Relaxed surfaces of Bi2Sn2O7 (Fd-3m)

Miller indices refer to the conventional cell with roughly a = 10.6 Å. A slab's termination, or an adsorbate's site, needn't be the most stable one. Unless it was free, the lattice is the bulk crystal's, which may come from another functional.

A (110) slab (12 Bi, 42 O and 12 Sn atoms), relaxed in r2SCAN with the first 22 atoms held:
66
Lattice="7.5131 0 0 0 10.6251 0 0 0 24.1827" pbc="T T F"
Bi 0 0 10.987
Bi 3.757 0 10.987
O 1.878 1.328 10.987
O 5.635 1.797 10.987
O 1.878 4.453 10.987
Sn 0 5.313 10.987
Sn 3.757 5.313 10.987
O 5.635 6.172 10.987
O 1.878 8.828 10.987
O 5.635 9.297 10.987
O 4.088 3.984 12.533
O 7.182 3.984 12.533
O 0.331 6.641 12.533
O 3.425 6.641 12.533
Bi 1.878 2.656 12.865
Sn 5.635 2.656 12.865
Sn 1.878 7.969 12.865
Bi 5.635 7.969 12.865
O 4.088 1.328 13.196
O 7.182 1.328 13.196
O 0.331 9.297 13.196
O 3.425 9.297 13.196
O 1.878 0.286 6.588
O 5.635 10.339 6.588
Sn 0 0 7.293
Sn 3.757 0 7.293
O 5.635 3.696 7.253
Bi 0 5.313 7.313
Bi 3.757 5.313 7.313
O 1.878 6.929 7.253
O 1.878 4.044 7.407
O 5.635 6.582 7.407
O 4.052 1.394 8.649
O 7.218 1.394 8.649
O 0.295 9.231 8.649
O 3.461 9.231 8.649
Sn 5.635 2.711 9.008
Sn 1.878 7.914 9.008
Bi 1.878 2.913 9.202
Bi 5.635 7.713 9.202
O 4.045 4.02 9.394
O 7.224 4.02 9.394
O 0.289 6.605 9.394
O 3.468 6.605 9.394
O 5.635 3.578 14.683
O 1.878 7.047 14.683
Sn 0 0 14.78
Sn 3.757 0 14.78
O 1.878 0.907 14.808
O 5.635 9.718 14.808
O 1.878 3.776 15.051
O 5.635 6.849 15.051
Bi 0 5.313 15.313
Bi 3.757 5.313 15.313
O 4.129 1.367 16.231
O 7.14 1.367 16.231
O 0.373 9.258 16.231
O 3.384 9.258 16.231
Sn 5.635 2.721 16.472
Sn 1.878 7.904 16.472
Bi 1.878 2.379 16.618
Bi 5.635 8.246 16.618
O 4.049 3.891 16.975
O 7.22 3.891 16.975
O 0.293 6.734 16.975
O 3.464 6.734 16.975

A (411) slab (36 Bi, 126 O and 36 Sn atoms), relaxed in r2SCAN with the first 72 atoms held:
198
Lattice="7.5131 0 0 0 31.8753 0 0 0 25.7296" pbc="T T F"
O 5.635 0.443 10.987
Bi 0 12.396 10.987
Bi 3.757 12.396 10.987
O 1.878 24.349 10.987
Sn 0 28.334 10.987
Sn 3.757 28.334 10.987
O 1.878 16.224 11.428
O 5.635 24.193 11.428
O 0.331 9.87 11.502
O 3.425 9.87 11.502
O 4.088 17.839 11.502
O 7.182 17.839 11.502
Sn 1.878 6.198 11.613
Bi 5.635 6.198 11.613
Bi 1.878 22.136 11.613
Sn 5.635 22.136 11.613
O 0.331 2.526 11.723
O 3.425 2.526 11.723
O 4.088 26.432 11.723
O 7.182 26.432 11.723
O 5.635 20.078 11.797
O 1.878 28.047 11.797
Bi 0 0 12.239
Bi 3.757 0 12.239
O 5.635 11.953 12.239
Sn 0 15.938 12.239
Sn 3.757 15.938 12.239
O 1.878 19.922 12.239
O 5.635 3.828 12.681
O 1.878 11.797 12.681
O 0.331 5.443 12.754
O 3.425 5.443 12.754
O 4.088 29.349 12.754
O 7.182 29.349 12.754
Sn 1.878 9.74 12.865
Bi 5.635 9.74 12.865
Bi 1.878 25.677 12.865
Sn 5.635 25.677 12.865
O 1.878 7.682 13.049
O 0.331 14.037 12.975
O 3.425 14.037 12.975
O 5.635 15.651 13.049
O 4.088 22.005 12.975
O 7.182 22.005 12.975
Sn 0 3.542 13.491
Sn 3.757 3.542 13.491
O 5.635 7.526 13.491
Bi 0 19.479 13.491
Bi 3.757 19.479 13.491
O 1.878 31.433 13.491
O 1.878 23.308 13.933
O 5.635 31.276 13.933
O 0.331 16.953 14.007
O 3.425 16.953 14.007
O 4.088 24.922 14.007
O 7.182 24.922 14.007
Sn 1.878 13.281 14.117
Bi 5.635 13.281 14.117
Bi 1.878 29.219 14.117
Sn 5.635 29.219 14.117
O 4.088 1.641 14.227
O 7.182 1.641 14.227
O 0.331 9.609 14.227
O 3.425 9.609 14.227
O 1.878 3.255 14.301
O 5.635 27.162 14.301
Bi 0 7.083 14.743
Bi 3.757 7.083 14.743
O 5.635 19.037 14.743
Sn 0 23.021 14.743
Sn 3.757 23.021 14.743
O 1.878 27.005 14.743
O 2.073 25.887 7.017
O 3.425 22.588 7.229
Bi 4.106 17.23 7.539
Sn 3.712 1.609 7.591
O 1.848 5.691 7.561
O 1.543 29.421 7.647
Sn 5.556 11.547 7.712
O 4.177 15.114 7.736
O 5.923 21.327 7.653
O 3.304 31.618 7.777
O 4.082 8.026 7.942
O 7.332 14.898 7.898
Bi 1.79 10.938 7.976
Sn 1.818 27.552 7.956
Bi 3.851 6.011 8.23
O 6.998 7.269 8.213
O 0.785 23.288 8.173
Bi 5.509 27.378 8.249
O 0.342 0.119 8.256
O 5.533 1.501 8.318
Bi 2.724 24.203 8.345
O 2.168 17.141 8.426
Sn 4.078 21.189 8.45
O 7.117 10.461 8.616
Sn 0.121 21.38 8.573
O 5.431 25.417 8.666
O 3.19 2.996 8.843
Bi 0.291 5.419 8.827
O 3.949 10.743 8.82
O 2.004 20.701 8.949
Bi 6.061 31.283 8.942
O 0.198 3.243 9.034
Bi 1.573 15.091 9.041
O 4.239 19.241 8.968
Sn 1.847 30.923 9.046
O 1.801 9.18 9.139
Sn 5.679 14.876 9.09
O 5.539 16.961 9.108
O 3.457 27.527 9.075
O 0.26 27.256 9.173
O 1.752 12.398 9.442
O 5.695 12.772 9.393
O 7.27 19.463 9.392
O 5.831 5.038 9.614
Sn 7.396 8.722 9.673
Sn 3.765 8.888 9.722
Bi 7.141 24.699 9.907
Bi 1.724 18.679 10.137
O 4.11 22.078 10.231
O 5.64 28.43 10.151
Bi 5.841 2.758 10.292
O 1.792 4.74 10.286
O 3.383 6.899 10.293
O 7.22 22.27 10.337
O 0.264 30.23 10.269
O 3.293 30.197 10.286
Sn 1.866 2.66 10.363
Sn 5.645 18.595 10.374
O 1.944 0.63 10.48
O 7.229 14.823 10.516
O 0.32 6.946 10.597
O 5.597 8.581 10.602
O 4.258 14.694 10.602
O 4.258 4.785 15.127
O 5.597 10.898 15.128
O 0.32 12.533 15.132
O 7.229 4.657 15.213
O 1.944 18.849 15.249
Sn 5.645 0.885 15.356
O 3.383 12.58 15.436
O 1.792 14.739 15.444
Bi 5.841 16.721 15.438
Sn 1.866 16.82 15.367
O 3.293 21.157 15.444
O 7.22 29.084 15.392
O 0.264 21.124 15.461
O 4.11 29.276 15.498
Bi 1.724 0.8 15.592
O 5.64 22.925 15.579
Bi 7.141 26.655 15.822
Sn 3.765 10.592 16.007
Sn 7.396 10.757 16.057
O 5.831 14.442 16.116
O 7.27 0.016 16.338
O 5.695 6.708 16.337
O 1.752 7.081 16.287
O 5.539 2.519 16.622
Sn 5.679 4.604 16.64
O 1.801 10.3 16.591
O 0.26 24.098 16.556
Bi 1.573 4.388 16.689
O 0.198 16.236 16.696
Sn 1.847 20.432 16.683
O 3.457 23.827 16.655
O 4.239 0.238 16.762
Bi 6.061 20.071 16.788
O 2.004 30.653 16.781
O 3.949 8.736 16.909
Bi 0.291 14.06 16.903
O 3.19 16.483 16.887
O 7.117 9.018 17.114
O 5.431 25.938 17.064
Sn 0.121 29.975 17.156
O 2.168 2.339 17.304
Sn 4.078 30.166 17.28
O 5.533 17.979 17.412
Bi 2.724 27.152 17.384
O 6.998 12.211 17.516
Bi 3.851 13.468 17.499
O 0.342 19.361 17.474
Bi 5.509 23.977 17.48
O 0.785 28.067 17.556
O 7.332 4.582 17.831
Bi 1.79 8.541 17.753
O 4.082 11.453 17.787
Sn 1.818 23.803 17.774
O 4.177 4.366 17.993
Sn 5.556 7.933 18.018
O 3.304 19.737 17.953
Sn 3.712 17.87 18.139
O 1.543 21.934 18.083
O 5.923 30.028 18.077
Bi 4.106 2.25 18.19
O 1.848 13.788 18.169
O 3.425 28.767 18.501
O 2.073 25.467 18.713

A (411) slab (36 Bi, 126 O and 36 Sn atoms), relaxed in r2SCAN with the first 72 atoms held:
198
Lattice="7.5131 0 0 0 31.8753 0 0 0 25.7296" pbc="T T F"
O 5.635 0.443 10.987
Bi 0 12.396 10.987
Bi 3.757 12.396 10.987
O 1.878 24.349 10.987
Sn 0 28.334 10.987
Sn 3.757 28.334 10.987
O 1.878 16.224 11.428
O 5.635 24.193 11.428
O 0.331 9.87 11.502
O 3.425 9.87 11.502
O 4.088 17.839 11.502
O 7.182 17.839 11.502
Sn 1.878 6.198 11.613
Bi 5.635 6.198 11.613
Bi 1.878 22.136 11.613
Sn 5.635 22.136 11.613
O 0.331 2.526 11.723
O 3.425 2.526 11.723
O 4.088 26.432 11.723
O 7.182 26.432 11.723
O 5.635 20.078 11.797
O 1.878 28.047 11.797
Bi 0 0 12.239
Bi 3.757 0 12.239
O 5.635 11.953 12.239
Sn 0 15.938 12.239
Sn 3.757 15.938 12.239
O 1.878 19.922 12.239
O 5.635 3.828 12.681
O 1.878 11.797 12.681
O 0.331 5.443 12.754
O 3.425 5.443 12.754
O 4.088 29.349 12.754
O 7.182 29.349 12.754
Sn 1.878 9.74 12.865
Bi 5.635 9.74 12.865
Bi 1.878 25.677 12.865
Sn 5.635 25.677 12.865
O 1.878 7.682 13.049
O 0.331 14.037 12.975
O 3.425 14.037 12.975
O 5.635 15.651 13.049
O 4.088 22.005 12.975
O 7.182 22.005 12.975
Sn 0 3.542 13.491
Sn 3.757 3.542 13.491
O 5.635 7.526 13.491
Bi 0 19.479 13.491
Bi 3.757 19.479 13.491
O 1.878 31.433 13.491
O 1.878 23.308 13.933
O 5.635 31.276 13.933
O 0.331 16.953 14.007
O 3.425 16.953 14.007
O 4.088 24.922 14.007
O 7.182 24.922 14.007
Sn 1.878 13.281 14.117
Bi 5.635 13.281 14.117
Bi 1.878 29.219 14.117
Sn 5.635 29.219 14.117
O 4.088 1.641 14.227
O 7.182 1.641 14.227
O 0.331 9.609 14.227
O 3.425 9.609 14.227
O 1.878 3.255 14.301
O 5.635 27.162 14.301
Bi 0 7.083 14.743
Bi 3.757 7.083 14.743
O 5.635 19.037 14.743
Sn 0 23.021 14.743
Sn 3.757 23.021 14.743
O 1.878 27.005 14.743
O 2.095 25.893 7.02
O 3.404 22.591 7.232
Sn 3.722 1.644 7.52
Bi 4.098 17.225 7.538
O 1.854 5.675 7.562
Sn 5.556 11.544 7.713
O 4.175 15.114 7.733
O 5.925 21.372 7.667
O 1.56 29.427 7.651
O 4.085 8.025 7.943
O 7.326 14.899 7.894
O 3.338 31.653 7.861
Bi 1.79 10.937 7.977
Sn 1.83 27.56 7.956
Bi 3.855 6.008 8.228
O 7.01 7.267 8.212
O 0.797 23.324 8.216
O 0.347 0.127 8.263
O 5.544 1.513 8.299
Bi 5.525 27.37 8.259
O 2.164 17.142 8.432
Bi 2.757 24.226 8.356
Sn 4.074 21.196 8.455
O 7.118 10.462 8.619
Sn 0.125 21.385 8.585
O 5.468 25.399 8.685
Bi 0.296 5.413 8.828
O 3.948 10.744 8.822
O 3.232 2.952 8.892
Bi 6.045 31.313 8.925
O 0.2 3.243 9.027
Bi 1.566 15.085 9.038
O 4.242 19.254 8.966
O 2.002 20.719 8.966
O 1.802 9.18 9.14
Sn 5.675 14.876 9.089
O 5.534 16.964 9.106
O 3.469 27.506 9.078
Sn 1.85 30.936 9.06
O 0.273 27.237 9.174
O 1.751 12.401 9.441
O 5.695 12.773 9.392
O 7.268 19.471 9.395
O 5.828 5.041 9.608
Sn 7.397 8.719 9.672
Sn 3.766 8.886 9.723
Bi 7.165 24.693 9.927
Bi 1.715 18.663 10.155
O 4.111 22.096 10.23
O 5.643 28.414 10.152
Bi 5.815 2.755 10.258
O 1.79 4.738 10.288
O 3.383 6.898 10.294
O 7.226 22.283 10.345
O 0.267 30.219 10.266
O 3.296 30.191 10.294
Sn 1.864 2.65 10.364
Sn 5.642 18.596 10.374
O 1.911 0.612 10.529
O 7.23 14.828 10.511
O 0.317 6.947 10.602
O 5.597 8.583 10.601
O 4.255 14.696 10.599
O 4.255 4.783 15.131
O 5.597 10.896 15.128
O 0.317 12.533 15.128
O 7.23 4.651 15.219
O 1.911 18.867 15.2
Sn 5.642 0.884 15.356
O 3.383 12.581 15.436
O 1.79 14.741 15.441
Sn 1.864 16.829 15.365
O 3.296 21.164 15.435
O 7.226 29.071 15.384
Bi 5.815 16.724 15.472
O 0.267 21.136 15.463
O 4.111 29.258 15.499
Bi 1.715 0.816 15.575
O 5.643 22.941 15.578
Bi 7.165 26.661 15.803
Sn 3.766 10.594 16.007
Sn 7.397 10.76 16.057
O 5.828 14.438 16.122
O 7.268 0.008 16.334
O 5.695 6.706 16.338
O 1.751 7.078 16.289
O 5.534 2.515 16.624
Sn 5.675 4.604 16.641
O 1.802 10.299 16.59
O 0.273 24.118 16.556
Bi 1.566 4.394 16.692
O 0.2 16.236 16.703
Sn 1.85 20.419 16.67
O 3.469 23.849 16.651
O 4.242 0.226 16.763
O 3.232 16.528 16.838
Bi 6.045 20.042 16.804
O 2.002 30.635 16.764
O 3.948 8.736 16.907
Bi 0.296 14.066 16.902
O 5.468 25.956 17.045
O 7.118 9.018 17.111
Sn 0.125 29.969 17.145
O 2.164 2.338 17.297
Sn 4.074 30.158 17.275
O 5.544 17.966 17.431
Bi 2.757 27.128 17.374
O 7.01 12.213 17.518
Bi 3.855 13.472 17.502
O 0.347 19.352 17.466
Bi 5.525 23.985 17.47
O 0.797 28.031 17.513
O 7.326 4.58 17.836
Bi 1.79 8.543 17.753
O 4.085 11.454 17.786
Sn 1.83 23.795 17.773
O 3.338 19.702 17.869
O 4.175 4.366 17.997
Sn 5.556 7.935 18.016
O 1.56 21.928 18.078
O 5.925 29.983 18.063
Bi 4.098 2.254 18.192
O 1.854 13.804 18.168
Sn 3.722 17.836 18.209
O 3.404 28.764 18.497
O 2.095 25.462 18.71

A (331) slab (20 Bi, 70 O and 20 Sn atoms), relaxed in r2SCAN with the first 43 atoms held:
110
Lattice="7.5131 0 0 3.7565 16.3744 0 0 0 27.0779" pbc="T T F"
Sn 3.757 5.171 11.299
Sn 7.513 5.171 11.299
Sn 5.635 13.358 11.299
Bi 9.391 13.358 11.299
O 1.878 4.334 11.496
O 4.088 12.141 11.926
O 7.182 12.141 11.926
O 5.635 1.749 12.105
O 1.878 1.293 12.213
Bi 0 0 12.517
Bi 3.757 0 12.517
O 3.425 6.818 12.499
O 7.844 6.818 12.499
Sn 1.878 8.187 12.517
Bi 5.635 8.187 12.517
O 3.425 9.556 12.535
O 7.844 9.556 12.535
O 9.391 15.082 12.822
O 5.635 14.626 12.93
O 4.088 4.233 13.109
O 7.182 4.233 13.109
O 9.391 12.04 13.539
Bi 1.878 3.016 13.736
Sn 5.635 3.016 13.736
Sn 3.757 11.204 13.736
Sn 7.513 11.204 13.736
O 5.635 10.367 13.933
O 4.088 1.8 14.363
O 7.182 1.8 14.363
O 1.878 7.782 14.543
O 5.635 7.325 14.65
O 4.088 12.851 14.937
O 7.182 12.851 14.937
Bi 3.757 6.033 14.955
Bi 7.513 6.033 14.955
Sn 5.635 14.22 14.955
Bi 9.391 14.22 14.955
O 4.088 15.589 14.973
O 7.182 15.589 14.973
O 1.878 4.74 15.26
O 5.635 4.284 15.367
O 3.425 10.266 15.546
O 7.844 10.266 15.546
Bi 4.192 3.72 7.07
O 1.69 6.347 7.087
Bi 7.953 4.839 7.697
O 5.391 5.25 7.694
O 5.251 2.228 8.054
O 2.283 3.623 8.159
O 5.651 15.754 8.23
O 3.614 8.588 8.26
O 7.933 8.829 8.255
O 9.405 15.016 8.451
Sn 1.917 7.549 8.696
Bi 5.208 7.279 8.836
Sn 3.78 15.548 8.968
Sn 7.53 15.587 8.959
O 8.049 6.016 9.481
O 5.327 12.309 9.589
O 3.411 6.341 9.659
Bi 7.725 10.072 9.944
O 9.552 11.661 9.888
O 7.185 0.82 9.97
Sn 5.64 2.19 10.036
Bi 1.994 2.54 10.046
Bi 3.962 10.696 10.04
O 4.056 0.757 10.146
O 7.216 3.495 10.131
O 4.057 3.433 10.331
O 5.773 8.912 10.415
O 9.237 8.569 10.518
O 7.243 14.505 10.593
O 4.042 14.647 10.717
O 5.646 5.961 11.154
O 1.865 1.799 15.996
Bi 5.644 9.332 15.989
Sn 9.395 9.085 16.131
Sn 3.728 0.835 16.216
Sn 7.503 0.897 16.168
O 5.633 0.062 16.487
O 3.432 7.775 16.757
O 7.825 7.816 16.767
O 5.695 13.724 16.96
O 4.039 2.606 17.267
O 7.151 2.563 17.332
Bi 1.972 3.736 17.345
Sn 5.629 3.851 17.295
O 9.352 13.603 17.441
O 7.113 5.183 17.601
O 4.118 5.154 17.728
O 9.453 10.256 17.782
Bi 7.412 12.322 17.93
O 4.114 16.27 17.913
Bi 3.646 12.064 18.042
O 7.024 16.314 17.962
O 5.59 10.535 18.115
Sn 7.58 6.898 18.515
Sn 5.63 14.994 18.486
Sn 3.655 6.97 18.569
Bi 9.719 15.343 18.61
O 1.862 6.024 18.781
O 5.633 7.454 18.916
O 3.937 14.064 19.219
O 6.969 13.806 19.373
Sn 9.378 9.843 19.723
O 3.299 8.431 19.881
O 7.867 8.39 19.851
O 7.692 10.969 19.937
Bi 5.944 9.599 19.987
O 3.205 11.296 19.977

A (100) slab (8 Bi, 28 O and 8 Sn atoms), relaxed in r2SCAN with the first 21 atoms held:
44
Lattice="7.5131 0 0 0 7.5131 0 0 0 26.4132" pbc="T T F"
O 4.088 1.547 11.214
O 7.182 1.547 11.214
O 1.878 3.757 11.214
O 4.088 5.966 11.214
O 7.182 5.966 11.214
O 1.878 0 11.683
Sn 0 0 12.543
Sn 3.757 0 12.543
Bi 0 3.757 12.543
Bi 3.757 3.757 12.543
O 5.635 0 13.402
O 0.331 1.547 13.871
O 3.425 1.547 13.871
O 5.635 3.757 13.871
O 0.331 5.966 13.871
O 3.425 5.966 13.871
O 1.878 3.757 14.339
Sn 1.878 1.878 15.199
Bi 5.635 1.878 15.199
Sn 1.878 5.635 15.199
Bi 5.635 5.635 15.199
Bi 7.093 7.401 7.584
O 7.027 5.471 8.392
O 1.482 7.493 8.532
O 7.156 2.012 8.624
O 4 4.827 8.835
O 5.448 0.04 9.073
Bi 2.263 5.537 9.802
Sn 5.64 5.534 9.836
Bi 1.531 1.65 9.882
Sn 5.644 1.862 9.966
O 5.709 3.704 10.8
O 2.082 0.012 15.99
O 3.45 2.216 16.448
O 0.238 5.333 16.385
O 5.255 0.045 16.466
O 0.277 2.281 16.459
O 3.4 5.118 16.58
Sn 0.102 3.843 17.649
O 5.652 4.045 17.614
Bi 3.576 0.252 17.723
Sn 3.621 3.604 17.916
O 1.736 3.9 18.703
O 3.995 1.991 18.976

A (111) slab (8 Bi, 28 O and 8 Sn atoms), relaxed in r2SCAN with the first 18 atoms held:
44
Lattice="7.5131 0 0 -3.7565 6.5065 0 0 0 25.1952" pbc="T T F"
O 0.331 2.36 10.838
O 3.425 2.36 10.838
O 1.878 5.039 10.838
Sn 1.878 1.084 11.335
Bi 5.635 1.084 11.335
Sn 0 4.338 11.335
Sn 3.757 4.338 11.335
O -1.878 3.636 11.831
O -3.425 6.315 11.831
O -0.331 6.315 11.831
O 1.878 1.467 13.364
O 0.331 4.146 13.364
O 3.425 4.146 13.364
O 5.635 1.084 13.635
Bi 0 0 14.402
Bi 3.757 0 14.402
Bi -1.878 3.253 14.402
Sn 1.878 3.253 14.402
O -1.878 3.449 7.397
O -3.587 6.409 7.397
O -0.17 6.409 7.397
O 1.878 3.253 7.622
Bi -0.005 2.166 8.207
Bi 3.762 2.166 8.207
Sn -1.878 5.422 8.197
Bi 1.878 5.428 8.207
O 5.635 1.084 9.197
O 1.878 0.674 9.368
O -0.355 4.543 9.368
O 4.112 4.543 9.368
O 0.3 2.342 15.454
O 3.456 2.342 15.454
O 1.878 5.076 15.454
O -1.878 5.422 15.64
O 4.114 0.206 17.378
O 7.156 0.206 17.378
O 5.635 2.841 17.378
Sn 0.057 2.202 17.464
Sn 3.699 2.202 17.464
Sn 1.878 5.356 17.464
Bi -1.878 5.422 17.736
O 1.878 1.493 18.013
O 0.354 4.133 18.013
O 3.402 4.133 18.013

A (210) slab (20 Bi, 70 O and 20 Sn atoms), relaxed in r2SCAN with the first 43 atoms held:
110
Lattice="10.6251 0 0 -5.3125 11.8792 0 0 0 26.7236" pbc="T T F"
O 1.328 4.926 11.178
O -4.453 11.285 11.388
O -1.328 11.285 11.388
O 1.797 11.285 11.388
O 6.641 5.765 11.597
O 3.984 5.136 11.807
Sn 2.656 3.564 11.982
Bi 7.969 3.564 11.982
Bi 0 9.503 11.982
Sn 5.313 9.503 11.982
O 1.328 1.991 12.156
O 9.297 1.363 12.366
O -1.797 7.721 12.576
O 1.328 7.721 12.576
O 4.453 7.721 12.576
O 3.984 2.201 12.785
O 6.641 1.572 12.995
Bi 2.656 0 13.17
Sn 7.969 0 13.17
Bi 0 5.94 13.17
Sn 5.313 5.94 13.17
O 3.984 10.307 13.344
O -3.984 9.678 13.554
O -1.328 4.158 13.764
O 1.797 4.158 13.764
O 6.172 4.158 13.764
O 1.328 10.517 13.973
O -1.328 9.888 14.183
Bi 0 2.376 14.358
Sn 5.313 2.376 14.358
Sn -2.656 8.315 14.358
Bi 2.656 8.315 14.358
O 6.641 6.743 14.532
O 3.984 6.114 14.742
O 1.328 0.594 14.951
O 4.453 0.594 14.951
O 8.828 0.594 14.951
O -1.328 6.953 15.161
O 1.328 6.324 15.371
Sn 2.656 4.752 15.545
Bi 7.969 4.752 15.545
Sn 0 10.691 15.545
Bi 5.313 10.691 15.545
O -0.865 9.5 7.321
O 3.476 1.067 7.561
Bi 5.12 11.748 7.574
O 3.678 10.227 7.81
O -3.913 10.399 7.811
O 1.324 3.874 8.186
O -1.477 4.659 8.248
Bi 8.467 2.748 8.477
Sn -0.012 8.279 8.549
Bi -1.959 10.989 8.543
Sn 2.461 2.383 8.584
O 0.817 6.557 8.833
Bi 5.549 8.353 8.757
O 0.912 11.775 8.983
O 1.141 1.001 9.138
O 6.959 6.542 9.079
O 4.211 6.682 9.204
O 9.263 0.375 9.464
Sn 0.073 4.799 9.527
Sn 2.572 10.7 9.478
O 1.428 9.026 9.71
Bi 5.481 5.03 9.794
O 6.996 3.054 9.932
O -1.31 8.46 10.021
O -0.772 2.927 10.163
O 3.496 2.894 10.168
O 3.976 9.342 10.388
Bi 2.726 7.164 10.746
O 6.555 8.561 10.669
Bi 5.504 0.956 10.755
Sn -2.598 7.102 10.777
Sn 0.021 1.12 10.859
O -1.3 5.518 11.013
O 3.864 3.033 15.687
O 6.58 2.542 16.002
O -3.591 9.052 16.052
O 0.875 8.962 16.173
O 1.187 3.536 16.262
O 3.748 9.063 16.409
O 9.305 2.805 16.473
Sn 0.032 7.175 16.708
O 1.51 11.419 16.71
Bi 2.867 1.026 16.815
Sn 8.066 1.187 16.779
O -1.402 10.804 17.007
O 3.559 5.172 17.31
O -0.807 5.439 17.352
Bi 5.408 7.11 17.589
O 4.101 11.71 17.602
O 6.968 5.477 17.765
Sn -2.682 9.41 17.778
Bi 2.305 9.663 17.786
Sn 0.069 3.588 17.946
Bi 5.651 3.028 17.995
O -1.3 7.995 18.017
O -3.705 11.194 17.985
O 1.506 7.426 18.142
O 4.244 1.504 18.231
O 1.006 1.804 18.314
O 7.197 1.742 18.497
Sn 2.59 5.917 18.837
O 6.62 8.363 18.824
Sn 0.144 0.174 19.081
Bi -2.031 5.784 19.12
O -1.447 3.767 19.256
O 1.236 4.635 19.304
O 4.209 6.855 19.401
